Crystal record: Ag2HgSiTeSe3 (Pmn21)

Ag2HgSiTeSe3 was built from Ag2HgSiS4 (Pmn21; itself a constructed crystal) by replacing S by Te, then replacing 75% of the Te by Se in an ordered pattern.

How was it computed?
The geometry is from PBEsol (our DFT code, 420 eV cutoff) under symmetry constraints. Single-point runs followed with the hybrid HSE06 (VASP). Values from the hybrid r2SCANh+SOC (our DFT code) follow a separate relaxation.

Computing times, on virtual CPUs of a shared AMD EPYC server
Method | k-points | One run
PBEsol (our DFT code) | 3×4×4 | 94 s on 1 CPU
r2SCAN (our DFT code) | 3×4×4 | 55 s on 2 CPUs
HSE06 (VASP) | 2×2×2 | not given
r2SCANh+SOC (our DFT code) | 2×3×3 | 3.5 min on 16 CPUs
One run is the wall time to compute the 16-atom cell from scratch, at fixed geometry with those k-points, plus any analysis of its bands, orbitals and charges, which differs between methods. Semilocal runs correct the energies, forces and stresses of r2SCANh+SOC (our DFT code) for a coarse k-mesh, and a single run's time leaves them out.

r2SCANh is a global hybrid on r2SCAN.

What does the calculation predict?
Band gap (eV): PBEsol gives 0.00, HSE06 gives 0.79
Formation energy (eV/atom): PBEsol gives −0.182
Volume per atom (Å³): PBEsol gives 26.24, r2SCANh+SOC gives 26.88

It has no band gap in PBEsol.

What is known of its stability?
At 0 K, PBEsol finds no imaginary vibration at the zone centre, though r2SCAN in our DFT code finds a vibration that is very soft or unstable. Its PBEsol energy of mixing from Ag2HgSiTe4 and Ag2HgSiSe4 in the Pmn21 structure is +12 meV/atom.

Where are the atoms?
{"space_group": "Pmn21 (No. 31)", "abc_angstrom": [8.177, 7.248, 7.082], "angles": [90, 90, 90], "sites": [["Si", "2a", 0, 0.3285, 0.032], ["Se", "2a", 0, 0.6258, 0.1372], ["Te", "2a", 0, 0.2943, 0.6764], ["Se", "4b", 0.2286, 0.1638, 0.1254], ["Ag", "4b", 0.2718, 0.1747, 0.4848], ["Hg", "2a", 0, 0.6412, 0.5209]]}

Si has 3 Se at 2.28 to 2.31 and 1 Te at 2.53 Å; Ag has 3 Se at 2.57 to 2.65 and 1 Te at 2.74 Å; Hg has 3 Se at 2.72 to 2.73 and 1 Te at 2.75 Å.